Relaxed structures: P63/mmc Cr2AlC(0001) on I-43m Pd16S7(110)

16 cells of Cr2AlC(0001) on 2 of Pd16S7(110), with [5-4-10] along [1-1-1]; the film is strained by +4.1% and −1.4% in the plane and −1.1% along its normal. The learned potential PET-MAD placed the film on the substrate, for up to three pairs of terminations. DFT then relaxed up to 6 Å on each side of the interface, with the rest of the substrate held and the rest of the film rigid, and the same atoms of each slab alone.

The interface (32 Al, 32 C, 64 Cr, 64 Pd and 28 S atoms), relaxed in r2SCAN+rVV10:
220
Lattice="7.7564 0 0 2.5854 14.6255 0 0 0 38.4" pbc="T T F"
Pd 0.542 0.77 7.434
Pd 5.713 8.082 7.434
Pd 3.704 0.821 7.491
Pd 7.299 3.764 7.493
Pd 8.875 8.133 7.491
Pd 4.714 11.077 7.493
S 4.38 6.198 7.711
S 9.551 13.511 7.711
Pd 2.138 3.016 8.115
Pd 7.309 10.328 8.115
Pd 4.721 4.003 8.382
Pd 2.197 5.784 8.385
Pd 2.136 11.316 8.382
Pd 7.368 13.096 8.385
S 5.205 1.847 8.777
S 7.758 5.52 8.782
S 2.619 9.16 8.777
S 5.172 12.832 8.782
Pd 2.097 0.311 9.591
Pd 7.347 2.081 9.593
Pd 7.268 7.624 9.591
Pd 4.761 9.394 9.593
Pd 4.67 6.606 9.999
Pd 9.841 13.918 9.999
S 1.755 2.487 10.28
S 6.926 9.8 10.28
Pd 4.748 0.34 10.466
Pd 6.488 4.587 10.472
Pd 2.162 7.652 10.466
Pd 3.902 11.899 10.472
Pd 3.136 4.433 10.607
Pd 8.307 11.745 10.607
Pd 6.427 1.842 12.133
Pd 3.206 1.926 12.123
Pd 0.748 3.666 12.128
S 5.028 3.682 12.068
S 1.785 5.975 12.062
Pd 7.337 6.679 12.131
S 5.141 7.279 12.111
Pd 3.842 9.155 12.133
Pd 8.377 9.239 12.123
S 2.442 10.994 12.068
Pd 5.919 10.979 12.128
S 6.955 13.288 12.062
Pd 4.752 13.991 12.131
S 10.311 14.592 12.111
Pd 3.185 4.505 13.582
Pd 8.356 11.817 13.582
Pd 4.744 0.273 13.683
Pd 6.432 4.563 13.683
Pd 2.158 7.586 13.683
Pd 3.847 11.876 13.683
S 1.818 2.567 14.218
Pd 4.761 6.714 14.238
S 6.952 9.896 14.155
Pd 9.928 14.039 14.254
Pd 7.338 7.689 14.71
Pd 4.757 9.464 14.743
Pd 2.146 0.37 14.83
Pd 7.396 2.12 14.858
S 7.776 5.52 15.237
S 2.565 9.123 15.291
S 5.121 12.811 15.315
S 5.192 1.751 15.362
Pd 2.213 5.771 15.743
Pd 4.796 3.936 15.782
Pd 2.132 11.292 15.796
Pd 7.321 13.121 15.771
Pd 2.279 3.128 16.437
S 4.418 6.108 16.409
Pd 7.352 10.411 16.378
S 9.499 13.494 16.456
Pd 7.417 4.006 16.884
Pd 9.019 8.117 16.885
Pd 5.81 8.185 16.906
Pd 4.726 11.219 16.9
Pd 3.836 0.902 17.001
Pd 0.689 0.866 17.311
Pd 1.345 5.583 18.348
Pd 2.293 10.123 18.302
Pd 6.444 12.74 18.338
Pd 5.993 0.024 18.387
Pd 5.102 3.113 18.386
Pd 5.989 5.793 18.361
Pd 3.513 7.289 18.363
S 4.493 9.469 18.409
Pd 2.941 12.79 18.405
S 7.51 2.52 18.643
S 7.492 7.632 18.609
S 2.778 3.796 18.677
S 7.839 10.767 18.673
S 5.085 14.576 18.678
Cr 4.051 0.023 20.445
Cr 1.342 0.938 20.443
Cr 0.886 3.645 20.375
Cr 3.124 5.47 20.42
Cr 7.603 9.168 20.409
Cr 6.402 1.916 20.484
Cr 3.582 2.824 20.515
Cr 8.06 6.517 20.476
Cr 5.399 7.365 20.473
Cr 2.676 8.318 20.501
Cr 4.896 10.088 20.5
Cr 4.49 12.932 20.48
Cr 9.439 13.732 20.534
Cr 5.849 4.591 20.554
Cr 2.13 11.079 20.572
Cr 7.208 11.889 20.566
C 1.464 5.231 21.424
C 3.722 7.056 21.446
C 7.444 0.65 21.492
C 4.689 1.549 21.454
C 1.921 2.473 21.486
C 6.962 3.413 21.54
C 4.189 4.306 21.538
C 6.463 6.151 21.52
C 8.748 7.996 21.478
C 5.978 8.878 21.498
C 3.243 9.824 21.523
C 5.518 11.634 21.489
C 2.803 12.57 21.535
C 7.777 13.458 21.514
C 8.263 10.7 21.591
C 5.02 14.382 21.579
Cr 7.592 4.926 22.526
Cr 4.776 5.849 22.543
Cr 2.053 6.743 22.508
Cr 5.768 0.369 22.555
Cr 3.035 1.287 22.556
Cr 8.037 2.181 22.568
Cr 5.278 3.062 22.581
Cr 2.512 4.017 22.564
Cr 7.06 7.675 22.59
Cr 4.314 8.572 22.564
Cr 9.305 9.478 22.593
Cr 6.574 10.394 22.579
Cr 3.868 11.346 22.556
Cr 8.842 12.257 22.623
Cr 6.126 13.152 22.59
Cr 3.354 14.085 22.575
Al 4.156 0.069 24.643
Al 1.407 0.981 24.647
Al 6.406 1.88 24.645
Al 3.648 2.807 24.646
Al 0.901 3.717 24.639
Al 5.921 4.633 24.633
Al 3.162 5.545 24.631
Al 8.196 6.452 24.633
Al 5.429 7.37 24.642
Al 2.686 8.262 24.637
Al 7.688 9.196 24.649
Al 4.946 10.112 24.646
Al 2.224 11.021 24.649
Al 7.206 11.931 24.656
Al 4.463 12.856 24.65
Al 9.474 13.786 24.655
Cr 5.783 0.357 26.706
Cr 3.036 1.271 26.706
Cr 8.046 2.185 26.706
Cr 5.298 3.099 26.706
Cr 2.551 4.013 26.706
Cr 7.561 4.928 26.706
Cr 4.814 5.842 26.706
Cr 2.067 6.756 26.706
Cr 7.076 7.67 26.706
Cr 4.329 8.584 26.706
Cr 9.338 9.498 26.706
Cr 6.591 10.412 26.706
Cr 3.844 11.326 26.706
Cr 8.854 12.24 26.706
Cr 6.106 13.154 26.706
Cr 3.36 14.068 26.706
C 7.442 0.66 27.773
C 4.695 1.574 27.773
C 1.948 2.488 27.773
C 6.957 3.403 27.773
C 4.21 4.317 27.773
C 1.463 5.231 27.773
C 6.472 6.145 27.773
C 3.725 7.059 27.773
C 8.734 7.973 27.773
C 5.987 8.887 27.773
C 3.24 9.801 27.773
C 8.25 10.715 27.773
C 5.503 11.629 27.773
C 2.756 12.543 27.773
C 7.765 13.458 27.773
C 5.018 14.372 27.773
Cr 4.093 0.051 28.816
Cr 1.346 0.965 28.816
Cr 6.356 1.879 28.816
Cr 3.609 2.793 28.816
Cr 0.862 3.707 28.816
Cr 5.871 4.621 28.816
Cr 3.124 5.535 28.816
Cr 8.133 6.449 28.816
Cr 5.386 7.364 28.816
Cr 2.639 8.278 28.816
Cr 7.648 9.192 28.816
Cr 4.901 10.106 28.816
Cr 2.154 11.02 28.816
Cr 7.164 11.934 28.816
Cr 4.417 12.848 28.816
Cr 9.426 13.762 28.816
Al 5.754 0.348 30.972
Al 3.007 1.262 30.972
Al 8.016 2.176 30.972
Al 5.269 3.09 30.972
Al 2.522 4.004 30.972
Al 7.532 4.919 30.972
Al 4.785 5.833 30.972
Al 2.038 6.747 30.972
Al 7.047 7.661 30.972
Al 4.3 8.575 30.972
Al 9.309 9.489 30.972
Al 6.562 10.403 30.972
Al 3.815 11.317 30.972
Al 8.824 12.231 30.972
Al 6.077 13.146 30.972
Al 3.33 14.06 30.972

The strained slab of P63/mmc Cr2AlC(0001) alone (32 Al, 32 C and 64 Cr atoms), relaxed in r2SCAN+rVV10:
128
Lattice="7.7564 0 0 2.5854 14.6255 0 0 0 24" pbc="T T F"
Cr 4.252 0.111 6.792
Cr 1.504 1.025 6.792
Cr 6.514 1.939 6.792
Cr 3.767 2.853 6.792
Cr 1.02 3.767 6.792
Cr 6.029 4.682 6.792
Cr 3.282 5.596 6.792
Cr 8.291 6.51 6.792
Cr 5.544 7.424 6.792
Cr 2.797 8.338 6.792
Cr 7.806 9.252 6.792
Cr 5.059 10.166 6.792
Cr 2.312 11.08 6.792
Cr 7.322 11.994 6.792
Cr 4.575 12.908 6.792
Cr 9.584 13.822 6.792
C 7.598 0.72 7.777
C 4.851 1.634 7.777
C 2.104 2.548 7.777
C 7.113 3.462 7.777
C 4.366 4.376 7.777
C 1.619 5.291 7.777
C 6.628 6.205 7.777
C 3.881 7.119 7.777
C 8.89 8.033 7.777
C 6.144 8.947 7.777
C 3.396 9.861 7.777
C 8.406 10.775 7.777
C 5.659 11.689 7.777
C 2.912 12.603 7.777
C 7.921 13.517 7.777
C 5.174 14.431 7.777
Cr 5.92 0.41 8.854
Cr 3.173 1.324 8.854
Cr 0.426 2.238 8.854
Cr 5.436 3.152 8.854
Cr 2.688 4.066 8.854
Cr 7.698 4.981 8.854
Cr 4.951 5.895 8.854
Cr 2.204 6.809 8.854
Cr 7.213 7.723 8.854
Cr 4.466 8.637 8.854
Cr 1.719 9.551 8.854
Cr 6.728 10.465 8.854
Cr 3.981 11.379 8.854
Cr 8.991 12.293 8.854
Cr 6.243 13.207 8.854
Cr 3.496 14.121 8.854
Al 4.292 0.115 10.925
Al 1.545 1.029 10.925
Al 6.554 1.943 10.925
Al 3.807 2.857 10.925
Al 1.06 3.771 10.925
Al 6.069 4.685 10.925
Al 3.322 5.599 10.925
Al 8.332 6.513 10.925
Al 5.584 7.428 10.925
Al 2.837 8.342 10.925
Al 7.847 9.256 10.925
Al 5.1 10.17 10.925
Al 2.353 11.084 10.925
Al 7.362 11.998 10.925
Al 4.615 12.912 10.925
Al 9.624 13.826 10.925
Cr 5.935 0.415 12.988
Cr 3.188 1.329 12.988
Cr 0.441 2.243 12.988
Cr 5.45 3.157 12.988
Cr 2.703 4.072 12.988
Cr 7.712 4.986 12.988
Cr 4.965 5.9 12.988
Cr 2.218 6.814 12.988
Cr 7.228 7.728 12.988
Cr 4.481 8.642 12.988
Cr 1.734 9.556 12.988
Cr 6.743 10.47 12.988
Cr 3.996 11.384 12.988
Cr 9.005 12.298 12.988
Cr 6.258 13.213 12.988
Cr 3.511 14.127 12.988
C 7.593 0.718 14.055
C 4.846 1.632 14.055
C 2.099 2.547 14.055
C 7.109 3.461 14.055
C 4.362 4.375 14.055
C 1.615 5.289 14.055
C 6.624 6.203 14.055
C 3.877 7.117 14.055
C 8.886 8.031 14.055
C 6.139 8.945 14.055
C 3.392 9.859 14.055
C 8.401 10.773 14.055
C 5.654 11.687 14.055
C 2.907 12.602 14.055
C 7.917 13.516 14.055
C 5.17 14.43 14.055
Cr 4.245 0.109 15.099
Cr 1.498 1.023 15.099
Cr 6.507 1.937 15.099
Cr 3.76 2.851 15.099
Cr 1.013 3.765 15.099
Cr 6.023 4.679 15.099
Cr 3.276 5.593 15.099
Cr 8.285 6.508 15.099
Cr 5.538 7.422 15.099
Cr 2.791 8.336 15.099
Cr 7.8 9.25 15.099
Cr 5.053 10.164 15.099
Cr 2.306 11.078 15.099
Cr 7.315 11.992 15.099
Cr 4.568 12.906 15.099
Cr 9.578 13.82 15.099
Al 5.906 0.406 17.254
Al 3.159 1.32 17.254
Al 0.412 2.234 17.254
Al 5.421 3.148 17.254
Al 2.674 4.063 17.254
Al 7.683 4.977 17.254
Al 4.936 5.891 17.254
Al 2.189 6.805 17.254
Al 7.198 7.719 17.254
Al 4.451 8.633 17.254
Al 1.704 9.547 17.254
Al 6.714 10.461 17.254
Al 3.967 11.375 17.254
Al 8.976 12.289 17.254
Al 6.229 13.204 17.254
Al 3.482 14.118 17.254

The interface (32 Al, 32 C, 64 Cr, 64 Pd and 28 S atoms), relaxed in r2SCAN+rVV10:
220
Lattice="7.7564 0 0 2.5854 14.6255 0 0 0 38.4" pbc="T T F"
S 2.658 3.763 7.531
S 7.829 11.076 7.531
S 6.956 2.208 7.59
S 7.517 7.3 7.59
S 4.37 9.521 7.59
S 4.931 14.612 7.59
Pd 4.835 3.132 7.739
Pd 1.336 5.606 7.736
Pd 2.25 10.444 7.739
Pd 6.507 12.919 7.736
Pd 6.001 0.082 7.904
Pd 5.833 5.687 7.901
Pd 3.416 7.395 7.904
Pd 3.248 13 7.901
Pd 0.663 0.944 9.066
Pd 3.78 0.909 9.148
Pd 7.355 3.869 9.147
Pd 8.951 8.222 9.148
Pd 5.834 8.257 9.066
Pd 4.77 11.181 9.147
S 4.368 6.177 9.622
S 9.539 13.489 9.622
Pd 2.203 3.114 9.68
Pd 7.374 10.427 9.68
Pd 4.729 3.994 10.303
Pd 2.188 5.788 10.302
Pd 2.143 11.307 10.303
Pd 7.359 13.101 10.302
S 5.128 1.804 10.772
S 7.749 5.434 10.773
S 2.543 9.116 10.772
S 5.163 12.746 10.773
Pd 2.156 0.304 11.308
Pd 7.323 2.133 11.31
Pd 7.327 7.616 11.308
Pd 4.738 9.446 11.31
Pd 4.744 6.708 11.824
Pd 9.915 14.02 11.824
S 1.774 2.511 11.924
S 6.944 9.824 11.924
Pd 4.744 0.273 12.392
Pd 6.432 4.563 12.392
Pd 2.158 7.586 12.392
Pd 3.847 11.876 12.392
Pd 3.185 4.505 12.493
Pd 8.356 11.817 12.493
S 7.75 0.046 13.935
Pd 6.391 1.884 13.88
Pd 0.816 3.658 13.924
S 4.953 3.724 13.892
Pd 7.349 6.687 13.915
Pd 3.825 9.16 13.931
Pd 4.78 14.043 13.94
Pd 3.202 1.989 13.978
S 1.785 5.953 13.98
S 5.148 7.308 13.974
Pd 8.366 9.284 13.978
S 2.41 10.989 13.986
Pd 5.987 10.984 13.951
S 6.957 13.251 13.996
Pd 6.39 4.616 15.485
Pd 3.858 11.937 15.5
Pd 4.758 0.262 15.597
Pd 2.2 7.566 15.562
Pd 8.422 11.819 15.619
Pd 3.21 4.548 15.719
S 1.859 2.662 15.863
S 7.02 9.945 15.893
Pd 9.925 14.042 16.041
Pd 4.76 6.713 16.121
Pd 7.429 2.264 16.364
Pd 7.349 7.758 16.43
Pd 4.824 9.55 16.433
Pd 2.155 0.513 16.549
S 5.166 2.289 16.63
S 7.79 5.599 17.028
S 5.026 12.994 17.148
S 2.795 8.902 17.323
Pd 2.451 11.094 17.807
Pd 7.209 13.067 17.861
Pd 2.084 5.304 18.24
S 9.46 13.211 18.187
S 4.359 6.235 18.368
Pd 7.738 10.306 18.364
Pd 2.065 2.434 18.526
Pd 4.537 3.89 18.464
Pd 7.606 0.807 18.633
Pd 4.643 1.13 18.59
Pd 7.339 3.868 18.593
Pd 5.115 11.223 18.637
Pd 8.865 7.797 18.714
Pd 5.791 8.354 18.66
Al 8.111 6.017 20.339
Al 2.05 10.638 20.315
Al 1.438 0.712 20.442
Al 7.063 11.59 20.364
Al 6.653 14.287 20.436
Al 6.31 1.653 20.47
Al 3.62 2.454 20.466
Al 0.901 3.351 20.528
Al 5.878 4.304 20.527
Al 3.099 5.14 20.497
Al 2.611 7.893 20.542
Al 7.521 8.839 20.453
Al 4.809 9.716 20.508
Al 4.33 12.467 20.516
Al 9.422 13.535 20.492
Al 5.333 6.982 20.553
Cr 2.725 12.21 22.445
Cr 7.743 13.127 22.447
Cr 7.43 0.353 22.503
Cr 4.683 1.245 22.53
Cr 1.945 2.155 22.538
Cr 6.943 3.065 22.539
Cr 4.199 3.975 22.524
Cr 1.448 4.896 22.517
Cr 6.468 5.811 22.491
Cr 3.7 6.715 22.492
Cr 8.696 7.632 22.523
Cr 5.968 8.556 22.538
Cr 3.201 9.468 22.466
Cr 8.212 10.368 22.475
Cr 5.481 11.28 22.514
Cr 5.008 14.042 22.453
C 5.762 0.013 23.543
C 4.287 8.249 23.549
C 9.299 9.163 23.54
C 3.805 10.993 23.532
C 8.819 11.902 23.509
C 6.079 12.816 23.529
C 3.329 13.728 23.521
C 3.018 0.926 23.561
C 8.033 1.849 23.579
C 5.278 2.761 23.584
C 2.532 3.68 23.576
C 7.542 4.593 23.567
C 4.794 5.504 23.558
C 2.037 6.42 23.563
C 7.042 7.331 23.573
C 6.566 10.078 23.567
Cr 1.353 0.608 24.608
Cr 6.36 1.53 24.624
Cr 3.611 2.452 24.629
Cr 0.866 3.373 24.631
Cr 5.874 4.292 24.624
Cr 3.126 5.206 24.617
Cr 8.129 6.115 24.622
Cr 5.376 7.025 24.615
Cr 2.636 7.951 24.604
Cr 7.647 8.862 24.618
Cr 4.877 9.772 24.612
Cr 2.146 10.689 24.583
Cr 7.168 11.607 24.597
Cr 4.405 12.516 24.589
Cr 9.423 13.416 24.587
Cr 6.677 14.321 24.597
Al 7.457 0.324 26.676
Al 4.71 1.238 26.676
Al 1.962 2.152 26.676
Al 6.972 3.066 26.676
Al 4.225 3.98 26.676
Al 1.478 4.894 26.676
Al 6.487 5.808 26.676
Al 3.74 6.723 26.676
Al 8.749 7.637 26.676
Al 6.002 8.551 26.676
Al 3.255 9.465 26.676
Al 8.264 10.379 26.676
Al 5.518 11.293 26.676
Al 2.771 12.207 26.676
Al 7.78 13.121 26.676
Al 5.033 14.035 26.676
Cr 1.357 0.634 28.766
Cr 6.366 1.548 28.766
Cr 3.619 2.462 28.766
Cr 0.872 3.376 28.766
Cr 5.881 4.29 28.766
Cr 3.134 5.204 28.766
Cr 8.144 6.118 28.766
Cr 5.396 7.033 28.766
Cr 2.65 7.947 28.766
Cr 7.659 8.861 28.766
Cr 4.912 9.775 28.766
Cr 2.165 10.689 28.766
Cr 7.174 11.603 28.766
Cr 4.427 12.517 28.766
Cr 9.436 13.431 28.766
Cr 6.689 14.345 28.766
C 5.762 0.023 29.848
C 3.015 0.937 29.848
C 8.024 1.851 29.848
C 5.277 2.765 29.848
C 2.53 3.68 29.848
C 7.54 4.594 29.848
C 4.792 5.508 29.848
C 2.045 6.422 29.848
C 7.055 7.336 29.848
C 4.308 8.25 29.848
C 9.317 9.164 29.848
C 6.57 10.078 29.848
C 3.823 10.992 29.848
C 8.832 11.906 29.848
C 6.085 12.821 29.848
C 3.338 13.735 29.848
Cr 7.417 0.325 30.832
Cr 4.67 1.239 30.832
Cr 1.923 2.154 30.832
Cr 6.933 3.068 30.832
Cr 4.186 3.982 30.832
Cr 1.439 4.896 30.832
Cr 6.448 5.81 30.832
Cr 3.701 6.724 30.832
Cr 8.71 7.638 30.832
Cr 5.963 8.552 30.832
Cr 3.216 9.466 30.832
Cr 8.226 10.38 30.832
Cr 5.479 11.295 30.832
Cr 2.731 12.209 30.832
Cr 7.741 13.123 30.832
Cr 4.994 14.037 30.832

The strained slab of P63/mmc Cr2AlC(0001) alone (32 Al, 32 C and 64 Cr atoms), relaxed in r2SCAN+rVV10:
128
Lattice="7.7564 0 0 2.5854 14.6255 0 0 0 24" pbc="T T F"
Al 1.325 0.632 6.862
Al 6.335 1.546 6.862
Al 3.588 2.46 6.862
Al 0.841 3.374 6.862
Al 5.85 4.288 6.862
Al 3.103 5.202 6.862
Al 8.112 6.116 6.862
Al 5.365 7.03 6.862
Al 2.618 7.944 6.862
Al 7.628 8.859 6.862
Al 4.88 9.773 6.862
Al 2.133 10.687 6.862
Al 7.143 11.601 6.862
Al 4.396 12.515 6.862
Al 9.405 13.429 6.862
Al 6.658 14.343 6.862
Cr 7.42 0.331 8.922
Cr 4.673 1.245 8.922
Cr 1.926 2.159 8.921
Cr 6.935 3.073 8.921
Cr 4.188 3.987 8.921
Cr 1.441 4.901 8.921
Cr 6.45 5.815 8.921
Cr 3.703 6.729 8.921
Cr 8.712 7.643 8.921
Cr 5.965 8.557 8.921
Cr 3.219 9.472 8.921
Cr 8.228 10.386 8.921
Cr 5.481 11.3 8.921
Cr 2.734 12.214 8.921
Cr 7.743 13.128 8.921
Cr 4.996 14.042 8.922
C 5.756 0.024 9.978
C 3.009 0.938 9.978
C 8.018 1.853 9.978
C 5.271 2.767 9.977
C 2.524 3.681 9.977
C 7.533 4.595 9.977
C 4.786 5.509 9.977
C 2.039 6.423 9.977
C 7.048 7.337 9.977
C 4.301 8.251 9.977
C 9.311 9.165 9.977
C 6.564 10.079 9.977
C 3.817 10.994 9.977
C 8.826 11.908 9.977
C 6.079 12.822 9.977
C 3.332 13.736 9.978
Cr 1.343 0.631 11.034
Cr 6.352 1.545 11.034
Cr 3.605 2.459 11.034
Cr 0.858 3.373 11.034
Cr 5.867 4.288 11.034
Cr 3.12 5.202 11.034
Cr 8.129 6.116 11.034
Cr 5.382 7.03 11.034
Cr 2.635 7.944 11.034
Cr 7.645 8.858 11.034
Cr 4.898 9.772 11.034
Cr 2.151 10.686 11.034
Cr 7.16 11.6 11.034
Cr 4.413 12.514 11.034
Cr 9.422 13.428 11.034
Cr 6.675 14.343 11.034
Al 7.452 0.328 13.1
Al 4.705 1.242 13.1
Al 1.958 2.156 13.1
Al 6.967 3.07 13.1
Al 4.22 3.984 13.1
Al 1.473 4.898 13.1
Al 6.482 5.812 13.1
Al 3.735 6.726 13.1
Al 8.745 7.64 13.1
Al 5.998 8.555 13.1
Al 3.251 9.469 13.1
Al 8.26 10.383 13.1
Al 5.513 11.297 13.1
Al 2.766 12.211 13.1
Al 7.775 13.125 13.1
Al 5.028 14.039 13.1
Cr 1.352 0.638 15.189
Cr 6.361 1.552 15.189
Cr 3.614 2.466 15.189
Cr 0.867 3.38 15.189
Cr 5.877 4.294 15.189
Cr 3.13 5.208 15.189
Cr 8.139 6.122 15.189
Cr 5.392 7.036 15.189
Cr 2.645 7.95 15.189
Cr 7.654 8.865 15.189
Cr 4.907 9.779 15.189
Cr 2.16 10.693 15.189
Cr 7.169 11.607 15.189
Cr 4.422 12.521 15.189
Cr 9.432 13.435 15.189
Cr 6.685 14.349 15.189
C 5.757 0.027 16.271
C 3.01 0.941 16.271
C 8.02 1.855 16.271
C 5.273 2.769 16.271
C 2.526 3.683 16.271
C 7.535 4.597 16.271
C 4.788 5.512 16.271
C 2.041 6.426 16.271
C 7.05 7.34 16.271
C 4.303 8.254 16.271
C 9.312 9.168 16.271
C 6.565 10.082 16.271
C 3.818 10.996 16.271
C 8.828 11.91 16.271
C 6.08 12.824 16.271
C 3.333 13.738 16.271
Cr 7.413 0.329 17.256
Cr 4.666 1.243 17.256
Cr 1.919 2.157 17.256
Cr 6.928 3.071 17.256
Cr 4.181 3.986 17.256
Cr 1.434 4.9 17.256
Cr 6.443 5.814 17.256
Cr 3.696 6.728 17.256
Cr 8.706 7.642 17.256
Cr 5.959 8.556 17.256
Cr 3.212 9.47 17.256
Cr 8.221 10.384 17.256
Cr 5.474 11.298 17.256
Cr 2.727 12.212 17.256
Cr 7.736 13.127 17.256
Cr 4.989 14.041 17.256

The interface (32 Al, 32 C, 64 Cr, 64 Pd and 28 S atoms), relaxed in r2SCAN+rVV10:
220
Lattice="7.7564 0 0 2.5854 14.6255 0 0 0 38.4" pbc="T T F"
S 2.658 3.763 7.504
S 7.829 11.076 7.504
S 6.956 2.208 7.563
S 7.517 7.3 7.563
S 4.37 9.521 7.563
S 4.931 14.612 7.563
Pd 4.835 3.132 7.712
Pd 1.336 5.606 7.71
Pd 2.25 10.444 7.712
Pd 6.507 12.919 7.71
Pd 6.001 0.082 7.877
Pd 5.833 5.687 7.874
Pd 3.416 7.395 7.877
Pd 3.248 13 7.874
Pd 0.663 0.944 9.04
Pd 5.834 8.257 9.04
Pd 3.78 0.909 9.121
Pd 7.355 3.869 9.12
Pd 8.951 8.222 9.121
Pd 4.77 11.181 9.12
S 4.368 6.177 9.595
S 9.539 13.489 9.595
Pd 2.203 3.114 9.653
Pd 7.374 10.427 9.653
Pd 4.729 3.994 10.276
Pd 2.188 5.788 10.275
Pd 2.143 11.307 10.276
Pd 7.359 13.101 10.275
S 5.128 1.804 10.745
S 7.749 5.434 10.746
S 2.543 9.116 10.745
S 5.163 12.746 10.746
Pd 2.156 0.304 11.281
Pd 7.323 2.133 11.283
Pd 7.327 7.616 11.281
Pd 4.738 9.446 11.283
Pd 4.744 6.708 11.797
Pd 9.915 14.02 11.797
S 1.774 2.511 11.897
S 6.944 9.824 11.897
Pd 4.744 0.273 12.365
Pd 6.432 4.563 12.365
Pd 2.158 7.586 12.365
Pd 3.847 11.876 12.365
Pd 3.185 4.505 12.466
Pd 8.356 11.817 12.466
Pd 3.837 9.077 13.845
Pd 5.995 10.996 13.755
S 6.944 13.177 13.822
Pd 4.764 14.01 13.836
Pd 3.29 2.049 13.858
Pd 0.846 3.523 13.906
S 1.784 5.874 13.92
Pd 8.363 9.176 13.902
S 2.427 10.925 13.883
S 7.69 0 14.026
Pd 6.356 1.871 13.989
S 4.975 3.707 13.989
Pd 7.369 6.618 13.995
S 5.164 7.205 13.989
Pd 8.377 11.705 15.38
Pd 4.497 0.098 15.511
Pd 2.283 7.416 15.527
Pd 3.76 11.989 15.457
Pd 3.29 4.327 15.627
Pd 6.473 4.415 15.565
Pd 1.74 1.047 16.035
S 7.423 9.63 15.962
Pd 5.208 9.698 16.018
S 1.246 3.298 16.185
Pd 4.896 6.657 16.191
Pd 9.719 13.967 16.174
S 3.03 9.269 16.643
S 5.198 13.464 16.557
Pd 6.117 1.888 16.68
Pd 7.518 7.463 16.742
Pd 2.178 11.139 17.724
Pd 7.319 12.776 17.704
Pd 4.992 4.306 18.047
Pd 2.529 5.772 18.069
Pd 2.585 2.928 18.168
Pd 7.697 3.618 18.153
Pd 7.203 10.068 18.245
Pd 4.819 11.702 18.182
Pd 3.228 0.24 18.295
Pd 0.473 0.952 18.378
S 8.023 5.891 18.415
Pd 1.755 8.398 18.373
Pd 4.593 8.934 18.436
S 9.473 13.252 18.396
S 4.962 6.575 18.536
S 5.177 1.81 18.696
Cr 6.909 2.161 20.312
Cr 1.538 4.03 20.331
Cr 6.578 4.96 20.29
Cr 8.775 6.727 20.335
Cr 7.874 12.256 20.299
Cr 4.749 0.42 20.426
Cr 2.051 1.3 20.361
Cr 4.282 3.041 20.369
Cr 3.854 5.847 20.37
Cr 5.967 7.626 20.365
Cr 8.359 9.485 20.384
Cr 5.55 10.412 20.382
Cr 2.862 11.337 20.36
Cr 5.103 13.156 20.357
Cr 10.037 14.035 20.369
Cr 3.227 8.576 20.488
C 0.337 0.977 21.332
C 7.608 3.707 21.32
C 6.66 9.186 21.345
C 8.932 11.038 21.342
C 6.199 11.951 21.328
C 3.075 0.063 21.404
C 2.596 2.801 21.384
C 4.889 4.61 21.359
C 2.126 5.524 21.36
C 7.125 6.434 21.389
C 3.888 10.112 21.412
C 3.431 12.855 21.351
C 8.419 13.766 21.393
C 5.352 1.89 21.503
C 4.366 7.359 21.451
C 1.601 8.256 21.473
Cr 0.904 2.5 22.409
Cr 5.971 3.434 22.448
Cr 3.199 4.31 22.442
Cr 8.199 5.211 22.438
Cr 7.698 7.967 22.423
Cr 7.255 10.728 22.407
Cr 4.511 11.639 22.434
Cr 9.505 12.541 22.441
Cr 6.767 13.443 22.419
Cr 3.988 14.378 22.419
Cr 6.465 0.655 22.476
Cr 3.666 1.572 22.491
Cr 5.476 6.119 22.461
Cr 2.701 7.016 22.466
Cr 4.994 8.898 22.455
Cr 2.228 9.825 22.469
Al 4.803 0.344 24.524
Al 2.026 1.271 24.521
Al 7.074 2.194 24.521
Al 4.326 3.107 24.525
Al 1.574 4.006 24.514
Al 6.588 4.928 24.529
Al 3.83 5.833 24.53
Al 8.827 6.754 24.522
Al 6.095 7.67 24.527
Al 3.347 8.585 24.526
Al 8.344 9.502 24.522
Al 5.622 10.424 24.515
Al 2.87 11.331 24.524
Al 7.871 12.236 24.513
Al 5.127 13.167 24.516
Al 10.147 14.064 24.524
Cr 6.444 0.658 26.584
Cr 3.697 1.572 26.584
Cr 0.95 2.486 26.584
Cr 5.96 3.4 26.584
Cr 3.213 4.315 26.584
Cr 8.222 5.229 26.584
Cr 5.475 6.143 26.584
Cr 2.728 7.057 26.584
Cr 7.737 7.971 26.584
Cr 4.99 8.885 26.584
Cr 2.243 9.799 26.584
Cr 7.252 10.713 26.584
Cr 4.505 11.627 26.584
Cr 9.515 12.541 26.584
Cr 6.768 13.455 26.584
Cr 4.021 14.37 26.584
C 3.094 0.047 27.651
C 0.346 0.961 27.651
C 5.356 1.875 27.651
C 2.609 2.79 27.651
C 7.618 3.704 27.651
C 4.871 4.618 27.651
C 2.124 5.532 27.651
C 7.133 6.446 27.651
C 4.386 7.36 27.651
C 1.639 8.274 27.651
C 6.649 9.188 27.651
C 3.901 10.102 27.651
C 8.911 11.016 27.651
C 6.164 11.93 27.651
C 3.417 12.845 27.651
C 8.426 13.759 27.651
Cr 4.755 0.352 28.695
Cr 2.007 1.266 28.695
Cr 7.017 2.18 28.695
Cr 4.27 3.094 28.695
Cr 1.523 4.008 28.695
Cr 6.532 4.923 28.695
Cr 3.785 5.837 28.695
Cr 8.794 6.751 28.695
Cr 6.047 7.665 28.695
Cr 3.3 8.579 28.695
Cr 8.309 9.493 28.695
Cr 5.562 10.407 28.695
Cr 2.815 11.321 28.695
Cr 7.825 12.235 28.695
Cr 5.078 13.149 28.695
Cr 10.087 14.063 28.695
Al 6.415 0.649 30.85
Al 3.668 1.563 30.85
Al 0.921 2.477 30.85
Al 5.93 3.391 30.85
Al 3.183 4.306 30.85
Al 8.193 5.22 30.85
Al 5.446 6.134 30.85
Al 2.699 7.048 30.85
Al 7.708 7.962 30.85
Al 4.961 8.876 30.85
Al 2.214 9.79 30.85
Al 7.223 10.704 30.85
Al 4.476 11.618 30.85
Al 9.485 12.532 30.85
Al 6.738 13.447 30.85
Al 3.991 14.361 30.85
